Relaxed point defects in MnFe4 (Fmmm)

Each is one defect in a periodic cell, named by the atoms that it adds and removes. Nearby atoms may have rearranged, and its site needn't be the most stable one. Unless it was free, the lattice is the bulk crystal's, which may come from another functional.

One Mn vacancy (Fe96Mn23, net moment 2.4 μB), relaxed in r2SCAN:
119
Lattice="0 -8.0946 0 -8.9397 0 0 0 0 -20.0652" pbc="T T T"
Mn -4.47 -5.946 -20.051
Mn -6.157 -4.047 -20.051
Mn -2.783 -4.047 -20.051
Mn -4.47 -2.148 -20.051
Mn 0 -4.047 -20.042
Fe -4.47 -4.047 -18.074
Fe -7.555 0 -18.106
Fe -1.384 0 -18.106
Fe -6.019 -6.076 -18.044
Fe -2.921 -6.076 -18.044
Fe -7.473 -4.047 -17.953
Fe -1.466 -4.047 -17.953
Fe -6.019 -2.019 -18.044
Fe -2.921 -2.019 -18.044
Fe -4.47 0 -18.007
Fe 0 -6.02 -17.94
Fe 0 -2.074 -17.94
Fe -4.47 -6.069 -16.067
Fe -4.47 -2.025 -16.067
Fe -5.966 0 -16.071
Fe -2.973 0 -16.071
Fe -7.44 -6.082 -16.017
Fe -1.5 -6.082 -16.017
Fe -5.955 -4.047 -16.045
Fe -2.985 -4.047 -16.045
Fe 0 -4.047 -15.994
Fe -7.44 -2.013 -16.017
Fe -1.5 -2.013 -16.017
Fe 0 0 -16.031
Fe -5.951 -6.072 -14.056
Fe -2.988 -6.072 -14.056
Fe -4.47 -4.047 -14.055
Fe -5.951 -2.022 -14.056
Fe -2.988 -2.022 -14.056
Fe -4.47 0 -14.071
Fe 0 -6.072 -14.042
Fe -7.44 -4.047 -14.037
Fe -1.5 -4.047 -14.037
Fe 0 -2.023 -14.042
Fe -7.442 0 -14.05
Fe -1.498 0 -14.05
Fe -7.444 -6.072 -12.082
Fe -4.47 -6.07 -12.08
Fe -1.496 -6.072 -12.082
Fe -5.956 -4.047 -12.079
Fe -2.984 -4.047 -12.079
Fe 0 -4.047 -12.081
Fe -7.444 -2.022 -12.082
Fe -4.47 -2.024 -12.08
Fe -1.496 -2.022 -12.082
Fe -5.952 0 -12.087
Fe -2.987 0 -12.087
Fe 0 0 -12.085
Mn -5.958 -6.071 -10.03
Mn -2.982 -6.071 -10.03
Mn 0 -6.073 -10.031
Mn -7.449 -4.047 -10.03
Mn -4.47 -4.047 -10.028
Mn -1.491 -4.047 -10.03
Mn -5.958 -2.024 -10.03
Mn -2.982 -2.024 -10.03
Mn 0 -2.022 -10.031
Mn -7.445 0 -10.035
Mn -4.47 0 -10.034
Mn -1.495 0 -10.035
Fe -7.445 -6.072 -7.988
Fe -4.47 -6.07 -7.987
Fe -1.494 -6.072 -7.988
Fe -5.956 -4.047 -7.986
Fe -2.984 -4.047 -7.986
Fe 0 -4.047 -7.987
Fe -7.445 -2.023 -7.988
Fe -4.47 -2.025 -7.987
Fe -1.494 -2.023 -7.988
Fe -5.954 0 -7.987
Fe -2.986 0 -7.987
Fe 0 0 -7.993
Fe -5.953 -6.072 -6.009
Fe -2.987 -6.072 -6.009
Fe 0 -6.07 -6.022
Fe -7.442 -4.047 -6.017
Fe -4.47 -4.047 -6.004
Fe -1.498 -4.047 -6.017
Fe -5.953 -2.023 -6.009
Fe -2.987 -2.023 -6.009
Fe 0 -2.025 -6.022
Fe -7.448 0 -6.017
Fe -4.47 0 -6.004
Fe -1.492 0 -6.017
Fe 0 -4.047 -4.05
Fe -7.444 -6.075 -4.037
Fe -4.47 -6.069 -4.001
Fe -1.496 -6.075 -4.037
Fe -5.957 -4.047 -4.014
Fe -2.982 -4.047 -4.014
Fe -7.444 -2.02 -4.037
Fe -4.47 -2.026 -4.001
Fe -1.496 -2.02 -4.037
Fe -5.964 0 -4.019
Fe -2.976 0 -4.019
Fe 0 0 -4.033
Fe 0 -6.041 -2.102
Fe -7.468 -4.047 -2.072
Fe -1.471 -4.047 -2.072
Fe 0 -2.054 -2.102
Fe -4.47 0 -2.075
Fe -5.994 -6.078 -2.033
Fe -2.945 -6.078 -2.033
Fe -4.47 -4.047 -2.024
Fe -5.994 -2.016 -2.033
Fe -2.945 -2.016 -2.033
Fe -7.509 0 -2.032
Fe -1.43 0 -2.032
Mn -7.616 -6.324 0.002
Mn -1.324 -6.324 0.002
Mn -7.616 -1.77 0.002
Mn -1.324 -1.77 0.002
Mn -5.844 0 -0.009
Mn -3.095 0 -0.009

One Fe vacancy (Fe95Mn24, net moment 15.4 μB), relaxed in r2SCAN:
119
Lattice="0 -8.0946 0 -8.9397 0 0 0 0 -20.0652" pbc="T T T"
Mn 0 -4.047 -20.061
Fe -5.955 -6.071 -18.024
Fe -2.985 -6.071 -18.024
Fe 0 -6.072 -18.022
Fe -7.445 -4.047 -18.021
Fe -4.47 -4.047 -18.025
Fe -1.495 -4.047 -18.021
Fe -5.955 -2.024 -18.024
Fe -2.985 -2.024 -18.024
Fe 0 -2.022 -18.022
Fe -7.442 0 -18.024
Fe -4.47 0 -18.025
Fe -1.497 0 -18.024
Fe 0 -4.047 -16.059
Fe 0 0 -16.055
Fe -7.441 -6.072 -16.049
Fe -4.47 -6.072 -16.037
Fe -1.498 -6.072 -16.049
Fe -5.95 -4.047 -16.047
Fe -2.99 -4.047 -16.047
Fe -7.441 -2.023 -16.049
Fe -4.47 -2.022 -16.037
Fe -1.498 -2.023 -16.049
Fe -5.95 0 -16.039
Fe -2.99 0 -16.039
Fe 0 -6.073 -14.08
Fe -7.437 -4.047 -14.081
Fe -1.503 -4.047 -14.081
Fe 0 -2.022 -14.08
Fe -7.445 0 -14.067
Fe -1.494 0 -14.067
Fe -5.957 -6.076 -14.04
Fe -2.983 -6.076 -14.04
Fe -4.47 -4.047 -14.039
Fe -5.957 -2.019 -14.04
Fe -2.983 -2.019 -14.04
Fe -4.47 0 -14.02
Fe -7.48 -6.068 -12.112
Fe -4.47 -6.076 -12.061
Fe -1.46 -6.068 -12.112
Fe -5.969 -4.047 -12.079
Fe -2.971 -4.047 -12.079
Fe 0 -4.047 -12.137
Fe -7.48 -2.027 -12.112
Fe -4.47 -2.019 -12.061
Fe -1.46 -2.027 -12.112
Fe 0 0 -12.084
Fe -6.004 0 -12.044
Fe -2.936 0 -12.044
Mn -7.523 -4.047 -10.055
Mn -1.417 -4.047 -10.055
Mn -4.47 0 -10.05
Mn -6.007 -6.087 -9.993
Mn -2.933 -6.087 -9.993
Mn 0 -6.019 -10
Mn -4.47 -4.047 -10.027
Mn 0 -2.075 -10
Mn -6.007 -2.007 -9.993
Mn -2.933 -2.007 -9.993
Mn -7.587 0 -9.894
Mn -1.353 0 -9.894
Fe -4.47 -6.055 -7.998
Fe -6.007 -4.047 -8.018
Fe -2.933 -4.047 -8.018
Fe -4.47 -2.04 -7.998
Fe -5.915 0 -8.008
Fe -3.024 0 -8.008
Fe -7.512 -6.149 -7.929
Fe -1.428 -6.149 -7.929
Fe 0 -4.047 -7.917
Fe -7.512 -1.946 -7.929
Fe -1.428 -1.946 -7.929
Fe -7.532 0 -6.109
Fe -1.408 0 -6.109
Fe -5.965 -6.082 -6.023
Fe -2.975 -6.082 -6.023
Fe 0 -6.03 -5.956
Fe -7.439 -4.047 -6.014
Fe -4.47 -4.047 -6.029
Fe -1.5 -4.047 -6.014
Fe 0 -2.064 -5.956
Fe -5.965 -2.012 -6.023
Fe -2.975 -2.012 -6.023
Fe -4.47 0 -6.008
Fe -7.443 -6.073 -4.018
Fe -4.47 -6.073 -4.033
Fe -1.497 -6.073 -4.018
Fe -5.957 -4.047 -4.027
Fe -2.983 -4.047 -4.027
Fe 0 -4.047 -4.012
Fe -7.443 -2.021 -4.018
Fe -4.47 -2.021 -4.033
Fe -1.497 -2.021 -4.018
Fe -5.972 0 -4.046
Fe -2.968 0 -4.046
Fe 0 0 -4.041
Fe -5.96 -6.073 -2.058
Fe -2.98 -6.073 -2.058
Fe 0 -6.073 -2.052
Fe -7.45 -4.047 -2.053
Fe -4.47 -4.047 -2.054
Fe -1.49 -4.047 -2.053
Fe -5.96 -2.021 -2.058
Fe -2.98 -2.021 -2.058
Fe 0 -2.021 -2.052
Fe -7.456 0 -2.063
Fe -4.47 0 -2.067
Fe -1.484 0 -2.063
Mn -7.451 -6.071 -0.004
Mn -4.47 -6.07 -0.004
Mn -1.488 -6.071 -0.004
Mn -5.963 -4.047 -0.001
Mn -2.977 -4.047 -0.001
Mn -7.451 -2.023 -0.004
Mn -4.47 -2.024 -0.004
Mn -1.488 -2.023 -0.004
Mn -5.96 0 -0.011
Mn -2.979 0 -0.011
Mn 0 0 0.002
